Relaxed structures from a DFT study of an adlayer of NH2 on Al-terminated γ-TiAl(110)

They can include metastable forms and reference structures, such as a clean host or a free molecule. Learned potentials proposed many of the starting structures, and made any amorphous part.

A slab (Al48H2NTi36), relaxed in rev-vdW-DF2 with the first 48 atoms held:
87
Lattice="12.1905 0 0 -4.0635 11.2331 0 0 0 25" pbc="T T F"
Al 0 1.404 6
Al 4.064 1.404 6
Al 8.127 1.404 6
Al 0 4.212 6
Al 4.064 4.212 6
Al 8.127 4.212 6
Al 0 7.021 6
Al 4.064 7.021 6
Al 8.127 7.021 6
Al 0 9.829 6
Al 4.064 9.829 6
Al 8.127 9.829 6
Ti 2.032 0 7.404
Ti 6.095 0 7.404
Ti 10.159 0 7.404
Ti 2.032 2.808 7.404
Ti 6.095 2.808 7.404
Ti 10.159 2.808 7.404
Ti -2.032 5.617 7.404
Ti 2.032 5.617 7.404
Ti 6.095 5.617 7.404
Ti -2.032 8.425 7.404
Ti 2.032 8.425 7.404
Ti 6.095 8.425 7.404
Al 0 1.404 8.808
Al 4.064 1.404 8.808
Al 8.127 1.404 8.808
Al 0 4.212 8.808
Al 4.064 4.212 8.808
Al 8.127 4.212 8.808
Al 0 7.021 8.808
Al 4.064 7.021 8.808
Al 8.127 7.021 8.808
Al 0 9.829 8.808
Al 4.064 9.829 8.808
Al 8.127 9.829 8.808
Ti 2.032 0 10.212
Ti 6.095 0 10.212
Ti 10.159 0 10.212
Ti 2.032 2.808 10.212
Ti 6.095 2.808 10.212
Ti 10.159 2.808 10.212
Ti -2.032 5.617 10.212
Ti 2.032 5.617 10.212
Ti 6.095 5.617 10.212
Ti -2.032 8.425 10.212
Ti 2.032 8.425 10.212
Ti 6.095 8.425 10.212
Al -0.002 1.391 11.644
Al 4.065 1.408 11.633
Al 8.126 1.411 11.633
Al 0.001 4.205 11.633
Al 4.062 4.209 11.633
Al 8.129 4.226 11.644
Al 0.015 7.009 11.619
Al 4.048 7.009 11.618
Al 0.015 9.841 11.618
Al 4.049 9.84 11.619
Al 8.129 7.038 11.656
Al 8.125 9.812 11.656
Ti 6.098 0.011 13.042
Ti 2.03 2.806 13.047
Ti 6.097 2.81 13.047
Ti 10.159 2.808 13.043
Ti 2.029 5.606 13.042
Ti -1.928 8.426 12.969
Ti 2.032 8.425 13.043
Ti 5.992 8.424 12.969
Ti -2.017 5.619 13.052
Ti 6.084 5.622 13.053
Ti -2.021 11.228 13.053
Ti 6.081 11.231 13.053
Al -0.005 1.407 14.372
Al 4.068 1.408 14.364
Al 8.124 1.409 14.367
Al 0.003 4.208 14.367
Al 4.059 4.209 14.364
Al 8.132 4.21 14.372
Al 0.003 7.019 14.37
Al 4.059 7.017 14.367
Al 8.13 6.966 14.414
Al 0.004 9.833 14.367
Al 4.061 9.831 14.37
Al 8.125 9.884 14.413
N 8.131 8.425 15.757
H 7.301 8.423 16.363
H 8.966 8.427 16.356

A slab (Al48H2NTi36), relaxed in rev-vdW-DF2 with the first 48 atoms held:
87
Lattice="12.1905 0 0 -4.0635 11.2331 0 0 0 25" pbc="T T F"
Al 0 1.404 6
Al 4.064 1.404 6
Al 8.127 1.404 6
Al 0 4.212 6
Al 4.064 4.212 6
Al 8.127 4.212 6
Al 0 7.021 6
Al 4.064 7.021 6
Al 8.127 7.021 6
Al 0 9.829 6
Al 4.064 9.829 6
Al 8.127 9.829 6
Ti 2.032 0 7.404
Ti 6.095 0 7.404
Ti 10.159 0 7.404
Ti 2.032 2.808 7.404
Ti 6.095 2.808 7.404
Ti 10.159 2.808 7.404
Ti -2.032 5.617 7.404
Ti 2.032 5.617 7.404
Ti 6.095 5.617 7.404
Ti -2.032 8.425 7.404
Ti 2.032 8.425 7.404
Ti 6.095 8.425 7.404
Al 0 1.404 8.808
Al 4.064 1.404 8.808
Al 8.127 1.404 8.808
Al 0 4.212 8.808
Al 4.064 4.212 8.808
Al 8.127 4.212 8.808
Al 0 7.021 8.808
Al 4.064 7.021 8.808
Al 8.127 7.021 8.808
Al 0 9.829 8.808
Al 4.064 9.829 8.808
Al 8.127 9.829 8.808
Ti 2.032 0 10.212
Ti 6.095 0 10.212
Ti 10.159 0 10.212
Ti 2.032 2.808 10.212
Ti 6.095 2.808 10.212
Ti 10.159 2.808 10.212
Ti -2.032 5.617 10.212
Ti 2.032 5.617 10.212
Ti 6.095 5.617 10.212
Ti -2.032 8.425 10.212
Ti 2.032 8.425 10.212
Ti 6.095 8.425 10.212
Al -0.003 1.415 11.639
Al 8.126 1.382 11.612
Al 8.148 4.212 11.607
Al -0.004 7.016 11.636
Al 8.139 7.043 11.611
Al 0.001 9.838 11.639
Al 4.045 9.796 11.631
Al 8.128 9.852 11.63
Al 4.061 1.426 11.651
Al -0.022 4.21 11.66
Al 4.07 4.213 11.661
Al 4.049 6.992 11.655
Ti 6.189 2.799 13.004
Ti 10.127 2.776 13.039
Ti 6.203 5.628 13.007
Ti 10.136 5.646 13.034
Ti 6.104 8.412 13.036
Ti -2.05 8.479 13.012
Ti 2.041 11.21 13.042
Ti 6.043 11.2 13.011
Ti 2.043 0.079 13.076
Ti 2.01 8.354 13.078
Ti 2.01 2.875 13.153
Ti 1.989 5.547 13.154
Al -0.123 1.364 14.348
Al 4.331 4.218 14.344
Al 8.115 9.852 14.347
Al 4.129 1.445 14.369
Al 8.13 1.369 14.358
Al 8.154 4.213 14.361
Al 4.108 6.97 14.364
Al -0.126 7.064 14.358
Al 8.155 7.058 14.356
Al 4.053 9.78 14.362
Al -0.007 9.85 14.362
Al -0.406 4.21 14.582
N 1.426 4.206 15.089
H 1.832 3.378 15.555
H 1.835 5.03 15.56

A slab (Al48H8N4Ti36), relaxed in rev-vdW-DF2 with the first 48 atoms held:
96
Lattice="12.1905 0 0 -4.0635 11.2331 0 0 0 25" pbc="T T F"
Al 0 1.404 6
Al 4.064 1.404 6
Al 8.127 1.404 6
Al 0 4.212 6
Al 4.064 4.212 6
Al 8.127 4.212 6
Al 0 7.021 6
Al 4.064 7.021 6
Al 8.127 7.021 6
Al 0 9.829 6
Al 4.064 9.829 6
Al 8.127 9.829 6
Ti 2.032 0 7.404
Ti 6.095 0 7.404
Ti 10.159 0 7.404
Ti 2.032 2.808 7.404
Ti 6.095 2.808 7.404
Ti 10.159 2.808 7.404
Ti -2.032 5.617 7.404
Ti 2.032 5.617 7.404
Ti 6.095 5.617 7.404
Ti -2.032 8.425 7.404
Ti 2.032 8.425 7.404
Ti 6.095 8.425 7.404
Al 0 1.404 8.808
Al 4.064 1.404 8.808
Al 8.127 1.404 8.808
Al 0 4.212 8.808
Al 4.064 4.212 8.808
Al 8.127 4.212 8.808
Al 0 7.021 8.808
Al 4.064 7.021 8.808
Al 8.127 7.021 8.808
Al 0 9.829 8.808
Al 4.064 9.829 8.808
Al 8.127 9.829 8.808
Ti 2.032 0 10.212
Ti 6.095 0 10.212
Ti 10.159 0 10.212
Ti 2.032 2.808 10.212
Ti 6.095 2.808 10.212
Ti 10.159 2.808 10.212
Ti -2.032 5.617 10.212
Ti 2.032 5.617 10.212
Ti 6.095 5.617 10.212
Ti -2.032 8.425 10.212
Ti 2.032 8.425 10.212
Ti 6.095 8.425 10.212
Al -0.009 1.436 11.641
Al 4.058 1.36 11.608
Al 8.149 1.437 11.632
Al 0.019 4.223 11.632
Al 4.059 4.203 11.583
Al 8.112 4.212 11.649
Al 4.069 7.044 11.595
Al 8.118 7.007 11.638
Al 4.092 9.85 11.615
Al 8.11 9.82 11.632
Al 0.005 7.002 11.669
Al -0.002 9.811 11.657
Ti 2.097 2.8 12.947
Ti 2.116 5.618 12.947
Ti -2.103 11.193 12.942
Ti 6.183 0.013 12.96
Ti 5.983 2.783 13.008
Ti 5.998 5.633 12.993
Ti 2.096 8.448 13.024
Ti 6.081 8.439 13.038
Ti 10.174 0.064 13.084
Ti 10.182 2.885 13.083
Ti 10.129 5.574 13.069
Ti -2.058 8.363 13.092
Al 7.819 4.209 14.334
Al 4.049 7.039 14.347
Al 4.012 1.414 14.396
Al 8.092 1.464 14.361
Al 4.015 4.208 14.357
Al 8.067 6.973 14.366
Al 0.097 7.107 14.431
Al 0.022 9.784 14.392
Al 8.136 9.804 14.37
Al 4.069 9.871 14.363
Al 0.115 1.311 14.457
N -1.433 4.207 14.855
Al 0.51 4.181 14.912
H 10.315 5.061 15.266
H 10.265 3.439 15.353
N 0.023 11.218 15.777
N 0.543 5.866 15.945
N 0.504 2.531 16.008
H 1.473 6.141 16.28
H 4.937 0.001 16.353
H 1.427 2.279 16.38
H -0.793 11.164 16.399
H -0.163 2.523 16.792
H -0.099 5.884 16.75

A slab (Al48H8N4Ti36), relaxed in rev-vdW-DF2 with the first 48 atoms held:
96
Lattice="12.1905 0 0 -4.0635 11.2331 0 0 0 25" pbc="T T F"
Al 0 1.404 6
Al 4.064 1.404 6
Al 8.127 1.404 6
Al 0 4.212 6
Al 4.064 4.212 6
Al 8.127 4.212 6
Al 0 7.021 6
Al 4.064 7.021 6
Al 8.127 7.021 6
Al 0 9.829 6
Al 4.064 9.829 6
Al 8.127 9.829 6
Ti 2.032 0 7.404
Ti 6.095 0 7.404
Ti 10.159 0 7.404
Ti 2.032 2.808 7.404
Ti 6.095 2.808 7.404
Ti 10.159 2.808 7.404
Ti -2.032 5.617 7.404
Ti 2.032 5.617 7.404
Ti 6.095 5.617 7.404
Ti -2.032 8.425 7.404
Ti 2.032 8.425 7.404
Ti 6.095 8.425 7.404
Al 0 1.404 8.808
Al 4.064 1.404 8.808
Al 8.127 1.404 8.808
Al 0 4.212 8.808
Al 4.064 4.212 8.808
Al 8.127 4.212 8.808
Al 0 7.021 8.808
Al 4.064 7.021 8.808
Al 8.127 7.021 8.808
Al 0 9.829 8.808
Al 4.064 9.829 8.808
Al 8.127 9.829 8.808
Ti 2.032 0 10.212
Ti 6.095 0 10.212
Ti 10.159 0 10.212
Ti 2.032 2.808 10.212
Ti 6.095 2.808 10.212
Ti 10.159 2.808 10.212
Ti -2.032 5.617 10.212
Ti 2.032 5.617 10.212
Ti 6.095 5.617 10.212
Ti -2.032 8.425 10.212
Ti 2.032 8.425 10.212
Ti 6.095 8.425 10.212
Al 0.014 1.436 11.637
Al 4.064 1.404 11.601
Al 8.113 1.372 11.637
Al 4.083 4.226 11.611
Al 8.107 4.198 11.611
Al -0.014 6.989 11.637
Al 8.127 7.021 11.601
Al 4.077 7.052 11.636
Al -0.02 9.815 11.611
Al 8.147 9.843 11.611
Al 0 4.213 11.674
Al 4.064 9.829 11.674
Ti 2.043 0.01 13.034
Ti 6.007 -0.001 12.974
Ti 2.12 2.809 12.974
Ti 6.084 2.799 13.034
Ti 10.08 2.811 12.976
Ti 2.111 5.613 12.977
Ti 6.107 5.626 13.035
Ti 10.071 5.616 12.975
Ti -2.043 8.415 13.035
Ti 1.953 8.428 12.977
Ti 6.183 8.426 12.975
Ti 6.174 11.23 12.977
Al -0.001 1.309 14.397
Al 4.063 1.404 14.372
Al 8.128 1.5 14.397
Al 4.06 4.201 14.364
Al 8.13 4.224 14.364
Al 4.062 6.926 14.397
Al 8.127 7.021 14.372
Al 0.001 7.116 14.397
Al 0.003 9.84 14.364
Al 8.124 9.818 14.363
Al 0.001 4.212 14.517
Al 4.064 9.829 14.517
N 8.069 0.133 15.794
N 0.058 2.675 15.794
N -0.058 5.749 15.794
N 4.121 8.292 15.795
H 7.208 0.149 16.356
H 8.875 0.141 16.432
H -0.748 2.667 16.432
H 0.919 2.66 16.357
H -0.919 5.765 16.356
H 0.748 5.757 16.432
H 3.314 8.285 16.432
H 4.981 8.276 16.357

A slab (Al48H8N4Ti36), relaxed in rev-vdW-DF2 with the first 48 atoms held:
96
Lattice="12.1905 0 0 -4.0635 11.2331 0 0 0 25" pbc="T T F"
Al 0 1.404 6
Al 4.064 1.404 6
Al 8.127 1.404 6
Al 0 4.212 6
Al 4.064 4.212 6
Al 8.127 4.212 6
Al 0 7.021 6
Al 4.064 7.021 6
Al 8.127 7.021 6
Al 0 9.829 6
Al 4.064 9.829 6
Al 8.127 9.829 6
Ti 2.032 0 7.404
Ti 6.095 0 7.404
Ti 10.159 0 7.404
Ti 2.032 2.808 7.404
Ti 6.095 2.808 7.404
Ti 10.159 2.808 7.404
Ti -2.032 5.617 7.404
Ti 2.032 5.617 7.404
Ti 6.095 5.617 7.404
Ti -2.032 8.425 7.404
Ti 2.032 8.425 7.404
Ti 6.095 8.425 7.404
Al 0 1.404 8.808
Al 4.064 1.404 8.808
Al 8.127 1.404 8.808
Al 0 4.212 8.808
Al 4.064 4.212 8.808
Al 8.127 4.212 8.808
Al 0 7.021 8.808
Al 4.064 7.021 8.808
Al 8.127 7.021 8.808
Al 0 9.829 8.808
Al 4.064 9.829 8.808
Al 8.127 9.829 8.808
Ti 2.032 0 10.212
Ti 6.095 0 10.212
Ti 10.159 0 10.212
Ti 2.032 2.808 10.212
Ti 6.095 2.808 10.212
Ti 10.159 2.808 10.212
Ti -2.032 5.617 10.212
Ti 2.032 5.617 10.212
Ti 6.095 5.617 10.212
Ti -2.032 8.425 10.212
Ti 2.032 8.425 10.212
Ti 6.095 8.425 10.212
Al 0.027 1.437 11.634
Al 4.042 1.387 11.581
Al 0.019 4.213 11.631
Al 4.061 4.22 11.574
Al 8.127 6.998 11.646
Al 4.069 7.066 11.604
Al -0.021 9.788 11.622
Al 8.143 9.819 11.634
Al 4.08 9.877 11.649
Al 8.128 1.403 11.666
Al 8.108 4.205 11.659
Al 0.002 6.986 11.658
Ti 2.106 2.819 12.944
Ti 2.116 5.623 12.944
Ti 5.981 0.009 12.954
Ti 10.291 0.063 13.015
Ti 5.98 2.791 13.001
Ti 5.989 5.639 12.994
Ti 2.064 8.462 13.018
Ti 6.1 8.452 13.046
Ti -2.024 11.197 13.015
Ti 10.15 2.846 13.066
Ti 10.174 5.54 13.104
Ti -2.041 8.34 13.079
Al 4.023 4.22 14.348
Al 7.818 4.213 14.347
Al 4.022 1.385 14.35
Al 8.088 1.5 14.406
Al 8.082 6.966 14.363
Al 0.094 7.121 14.441
Al 4.041 7.051 14.352
Al 0.006 9.827 14.35
Al 4.07 9.823 14.389
Al 8.143 9.796 14.373
Al 0.105 1.315 14.456
N -1.396 4.247 14.856
Al 0.542 4.25 14.918
H 10.358 3.356 15.204
H 10.288 4.965 15.408
N 8.054 0.031 15.752
N 0.567 2.565 15.961
N 0.553 5.917 15.979
H 7.196 0.009 16.317
H 1.497 2.289 16.297
H 1.478 6.207 16.316
H 8.862 0.035 16.387
H -0.072 2.561 16.768
H -0.093 5.931 16.781

A slab (Al48H8N4Ti36), relaxed in rev-vdW-DF2 with the first 48 atoms held:
96
Lattice="12.1905 0 0 -4.0635 11.2331 0 0 0 25" pbc="T T F"
Al 0 1.404 6
Al 4.064 1.404 6
Al 8.127 1.404 6
Al 0 4.212 6
Al 4.064 4.212 6
Al 8.127 4.212 6
Al 0 7.021 6
Al 4.064 7.021 6
Al 8.127 7.021 6
Al 0 9.829 6
Al 4.064 9.829 6
Al 8.127 9.829 6
Ti 2.032 0 7.404
Ti 6.095 0 7.404
Ti 10.159 0 7.404
Ti 2.032 2.808 7.404
Ti 6.095 2.808 7.404
Ti 10.159 2.808 7.404
Ti -2.032 5.617 7.404
Ti 2.032 5.617 7.404
Ti 6.095 5.617 7.404
Ti -2.032 8.425 7.404
Ti 2.032 8.425 7.404
Ti 6.095 8.425 7.404
Al 0 1.404 8.808
Al 4.064 1.404 8.808
Al 8.127 1.404 8.808
Al 0 4.212 8.808
Al 4.064 4.212 8.808
Al 8.127 4.212 8.808
Al 0 7.021 8.808
Al 4.064 7.021 8.808
Al 8.127 7.021 8.808
Al 0 9.829 8.808
Al 4.064 9.829 8.808
Al 8.127 9.829 8.808
Ti 2.032 0 10.212
Ti 6.095 0 10.212
Ti 10.159 0 10.212
Ti 2.032 2.808 10.212
Ti 6.095 2.808 10.212
Ti 10.159 2.808 10.212
Ti -2.032 5.617 10.212
Ti 2.032 5.617 10.212
Ti 6.095 5.617 10.212
Ti -2.032 8.425 10.212
Ti 2.032 8.425 10.212
Ti 6.095 8.425 10.212
Al 0.001 1.394 11.609
Al 4.049 1.44 11.637
Al 8.141 1.387 11.63
Al -0.021 4.211 11.606
Al 8.146 4.216 11.623
Al 0.003 7.017 11.601
Al 4.046 6.998 11.645
Al 8.141 7.038 11.632
Al 0 9.843 11.607
Al 4.049 9.841 11.634
Al 8.141 9.803 11.63
Al 4.064 4.213 11.678
Ti 6.02 0.014 12.962
Ti 1.941 2.819 12.976
Ti 6.182 2.807 12.982
Ti 10.16 2.796 13.045
Ti -2.023 5.626 13.05
Ti 1.945 5.605 12.981
Ti 6.174 5.622 12.988
Ti -1.94 8.413 12.963
Ti 2.026 8.431 13.041
Ti 6.01 8.429 12.961
Ti -2.039 11.224 13.045
Ti 6.181 11.228 12.97
Al 4.07 1.304 14.395
Al -0.003 1.404 14.375
Al 8.123 1.444 14.415
Al 0.005 4.211 14.367
Al 8.116 4.214 14.384
Al 0.004 7.019 14.369
Al 8.128 6.984 14.412
Al 4.073 7.11 14.404
Al 0.006 9.814 14.364
Al 4.074 9.817 14.406
Al 8.12 9.868 14.408
Al 4.043 4.222 14.52
N 8.126 0.014 15.796
N 4.027 2.676 15.786
N 4.023 5.749 15.81
N 8.178 8.428 15.782
H 7.291 0.001 16.396
H 8.96 0.02 16.395
H 3.179 2.657 16.366
H 4.846 2.676 16.408
H 4.842 5.749 16.432
H 3.174 5.77 16.389
H 7.364 8.428 16.409
H 9.033 8.431 16.352

A slab (Al48H12N6Ti36), relaxed in rev-vdW-DF2 with the first 48 atoms held:
102
Lattice="12.1905 0 0 -4.0635 11.2331 0 0 0 25" pbc="T T F"
Al 0 1.404 6
Al 4.064 1.404 6
Al 8.127 1.404 6
Al 0 4.212 6
Al 4.064 4.212 6
Al 8.127 4.212 6
Al 0 7.021 6
Al 4.064 7.021 6
Al 8.127 7.021 6
Al 0 9.829 6
Al 4.064 9.829 6
Al 8.127 9.829 6
Ti 2.032 0 7.404
Ti 6.095 0 7.404
Ti 10.159 0 7.404
Ti 2.032 2.808 7.404
Ti 6.095 2.808 7.404
Ti 10.159 2.808 7.404
Ti -2.032 5.617 7.404
Ti 2.032 5.617 7.404
Ti 6.095 5.617 7.404
Ti -2.032 8.425 7.404
Ti 2.032 8.425 7.404
Ti 6.095 8.425 7.404
Al 0 1.404 8.808
Al 4.064 1.404 8.808
Al 8.127 1.404 8.808
Al 0 4.212 8.808
Al 4.064 4.212 8.808
Al 8.127 4.212 8.808
Al 0 7.021 8.808
Al 4.064 7.021 8.808
Al 8.127 7.021 8.808
Al 0 9.829 8.808
Al 4.064 9.829 8.808
Al 8.127 9.829 8.808
Ti 2.032 0 10.212
Ti 6.095 0 10.212
Ti 10.159 0 10.212
Ti 2.032 2.808 10.212
Ti 6.095 2.808 10.212
Ti 10.159 2.808 10.212
Ti -2.032 5.617 10.212
Ti 2.032 5.617 10.212
Ti 6.095 5.617 10.212
Ti -2.032 8.425 10.212
Ti 2.032 8.425 10.212
Ti 6.095 8.425 10.212
Al 4.064 1.404 11.568
Al 0.007 4.176 11.63
Al 4.062 4.241 11.581
Al 0.006 6.965 11.609
Al 4.057 7.077 11.609
Al 0.002 9.8 11.58
Al 4.056 9.864 11.63
Al 0.006 1.404 11.664
Al 8.121 1.404 11.663
Al 8.11 4.231 11.668
Al 8.127 7.021 11.674
Al 8.144 9.811 11.669
Ti 6.022 0.015 12.931
Ti 2.106 2.793 12.931
Ti 2.067 5.595 12.919
Ti 1.997 8.445 12.919
Ti 5.988 2.846 12.979
Ti -1.923 11.196 12.979
Ti 10.196 0.004 13.078
Ti 10.12 2.803 13.078
Ti -1.961 5.516 13.12
Ti 5.938 5.725 13.054
Ti -1.875 8.316 13.055
Ti 6.026 8.525 13.12
Al 4.064 1.404 14.324
Al 3.993 4.218 14.343
Al 7.819 4.281 14.333
Al 0.071 9.823 14.343
Al 8.436 9.762 14.334
Al 0.129 1.246 14.435
Al 7.998 1.561 14.436
Al 8.127 7.02 14.357
Al 3.887 6.982 14.461
Al 0.178 7.059 14.462
N -1.403 4.201 14.869
Al 0.531 4.236 14.913
Al 3.532 9.805 14.91
N 5.467 9.839 14.867
H 10.364 3.292 15.194
H 5.892 10.747 15.193
H 10.27 4.893 15.439
H 5.982 9.146 15.438
N 7.536 0.284 15.921
N 0.593 2.522 15.921
N 0.534 5.862 16.056
N 3.53 8.179 16.053
H 6.596 0.548 16.241
H 1.533 2.256 16.238
H 1.455 6.062 16.459
H 2.608 7.978 16.455
H 8.163 0.303 16.737
H -0.033 2.5 16.738
H -0.152 5.874 16.824
H 4.215 8.168 16.821

A slab (Al48H12N6Ti36), relaxed in rev-vdW-DF2 with the first 48 atoms held:
102
Lattice="12.1905 0 0 -4.0635 11.2331 0 0 0 25" pbc="T T F"
Al 0 1.404 6
Al 4.064 1.404 6
Al 8.127 1.404 6
Al 0 4.212 6
Al 4.064 4.212 6
Al 8.127 4.212 6
Al 0 7.021 6
Al 4.064 7.021 6
Al 8.127 7.021 6
Al 0 9.829 6
Al 4.064 9.829 6
Al 8.127 9.829 6
Ti 2.032 0 7.404
Ti 6.095 0 7.404
Ti 10.159 0 7.404
Ti 2.032 2.808 7.404
Ti 6.095 2.808 7.404
Ti 10.159 2.808 7.404
Ti -2.032 5.617 7.404
Ti 2.032 5.617 7.404
Ti 6.095 5.617 7.404
Ti -2.032 8.425 7.404
Ti 2.032 8.425 7.404
Ti 6.095 8.425 7.404
Al 0 1.404 8.808
Al 4.064 1.404 8.808
Al 8.127 1.404 8.808
Al 0 4.212 8.808
Al 4.064 4.212 8.808
Al 8.127 4.212 8.808
Al 0 7.021 8.808
Al 4.064 7.021 8.808
Al 8.127 7.021 8.808
Al 0 9.829 8.808
Al 4.064 9.829 8.808
Al 8.127 9.829 8.808
Ti 2.032 0 10.212
Ti 6.095 0 10.212
Ti 10.159 0 10.212
Ti 2.032 2.808 10.212
Ti 6.095 2.808 10.212
Ti 10.159 2.808 10.212
Ti -2.032 5.617 10.212
Ti 2.032 5.617 10.212
Ti 6.095 5.617 10.212
Ti -2.032 8.425 10.212
Ti 2.032 8.425 10.212
Ti 6.095 8.425 10.212
Al 0.013 1.419 11.619
Al 4.058 1.392 11.604
Al 8.119 1.387 11.647
Al 0.008 4.23 11.647
Al 4.069 4.224 11.604
Al 8.114 4.198 11.619
Al -0.008 7.003 11.647
Al 4.077 7.035 11.619
Al 8.122 7.009 11.604
Al -0.013 9.814 11.619
Al 4.072 9.846 11.647
Al 8.133 9.841 11.604
Ti 10.159 2.808 12.922
Ti 2.031 8.425 12.922
Ti 2.032 0 13.029
Ti 6.045 0.004 12.989
Ti 2.083 2.812 12.968
Ti 6.045 2.805 12.968
Ti 2.082 5.612 12.989
Ti 6.095 5.617 13.029
Ti 10.109 5.621 12.989
Ti -2.082 8.421 12.968
Ti 6.146 8.428 12.968
Ti 6.145 11.229 12.989
Al -0.03 1.287 14.405
Al 4.061 1.427 14.359
Al 4.067 4.189 14.359
Al 8.157 4.33 14.405
Al 4.034 6.903 14.405
Al 8.124 7.044 14.359
Al 8.13 9.806 14.359
Al 0.03 9.946 14.405
Al 8.152 1.516 14.537
Al -0.025 4.1 14.537
Al 0.024 7.132 14.536
Al 4.039 9.717 14.536
N 8.126 0 15.789
N -0.002 5.616 15.789
N 0.134 2.583 15.855
N 7.993 3.034 15.855
N 4.198 8.2 15.854
N -0.134 8.65 15.854
H 1.047 2.561 16.326
H 7.079 3.056 16.326
H 5.112 8.178 16.325
H -1.047 8.672 16.326
H 7.293 0.021 16.392
H -0.835 5.637 16.392
H 0.83 5.596 16.395
H 4.895 11.212 16.394
H -0.602 2.567 16.571
H 8.729 3.049 16.572
H 3.463 8.185 16.571
H 0.602 8.665 16.571

A slab (Al48H12N6Ti36), relaxed in rev-vdW-DF2 with the first 48 atoms held:
102
Lattice="12.1905 0 0 -4.0635 11.2331 0 0 0 25" pbc="T T F"
Al 0 1.404 6
Al 4.064 1.404 6
Al 8.127 1.404 6
Al 0 4.212 6
Al 4.064 4.212 6
Al 8.127 4.212 6
Al 0 7.021 6
Al 4.064 7.021 6
Al 8.127 7.021 6
Al 0 9.829 6
Al 4.064 9.829 6
Al 8.127 9.829 6
Ti 2.032 0 7.404
Ti 6.095 0 7.404
Ti 10.159 0 7.404
Ti 2.032 2.808 7.404
Ti 6.095 2.808 7.404
Ti 10.159 2.808 7.404
Ti -2.032 5.617 7.404
Ti 2.032 5.617 7.404
Ti 6.095 5.617 7.404
Ti -2.032 8.425 7.404
Ti 2.032 8.425 7.404
Ti 6.095 8.425 7.404
Al 0 1.404 8.808
Al 4.064 1.404 8.808
Al 8.127 1.404 8.808
Al 0 4.212 8.808
Al 4.064 4.212 8.808
Al 8.127 4.212 8.808
Al 0 7.021 8.808
Al 4.064 7.021 8.808
Al 8.127 7.021 8.808
Al 0 9.829 8.808
Al 4.064 9.829 8.808
Al 8.127 9.829 8.808
Ti 2.032 0 10.212
Ti 6.095 0 10.212
Ti 10.159 0 10.212
Ti 2.032 2.808 10.212
Ti 6.095 2.808 10.212
Ti 10.159 2.808 10.212
Ti -2.032 5.617 10.212
Ti 2.032 5.617 10.212
Ti 6.095 5.617 10.212
Ti -2.032 8.425 10.212
Ti 2.032 8.425 10.212
Ti 6.095 8.425 10.212
Al 4.088 1.422 11.581
Al 8.106 1.382 11.628
Al 4.091 4.235 11.614
Al 8.107 4.223 11.633
Al 0.013 6.963 11.6
Al 4.06 7.037 11.614
Al 8.114 7.061 11.645
Al 0.021 9.826 11.568
Al 4.034 9.839 11.6
Al -0.006 1.397 11.674
Al -0.016 4.173 11.678
Al 8.127 9.821 11.677
Ti 6.045 0.004 12.943
Ti 2.078 5.583 12.947
Ti -1.863 8.407 12.933
Ti 1.98 8.426 12.941
Ti 2.175 0.012 13.01
Ti 10.04 2.743 13.021
Ti 2.136 2.787 12.969
Ti 6.091 2.835 13.021
Ti 10.092 5.604 12.976
Ti 5.976 8.481 13.016
Ti 6.089 5.712 13.1
Ti 6.048 11.158 13.074
Al 0.05 9.826 14.348
Al 0.025 1.265 14.383
Al 4.118 1.423 14.353
Al 4.052 4.211 14.354
Al 8.13 4.246 14.382
Al 8.179 7.032 14.411
Al 0.037 7.076 14.381
Al 8.464 9.864 14.377
Al 8.033 1.483 14.462
Al 0.001 4.175 14.5
Al 3.935 6.93 14.468
Al 3.539 9.797 14.916
N 5.49 9.763 14.852
H 5.883 8.898 15.27
H 6.001 10.551 15.31
N 0.087 2.643 15.78
N -0.009 5.714 15.795
N 8.313 8.481 15.806
N 7.593 0.238 15.981
N 3.523 8.149 16.028
H 6.663 0.504 16.324
H 0.955 2.636 16.33
H -2.98 8.452 16.307
H -0.712 2.628 16.427
H -0.858 5.723 16.375
H 0.81 5.68 16.416
H 2.587 7.902 16.365
H 7.571 8.529 16.517
H 8.238 0.243 16.782
H 4.159 8.136 16.838
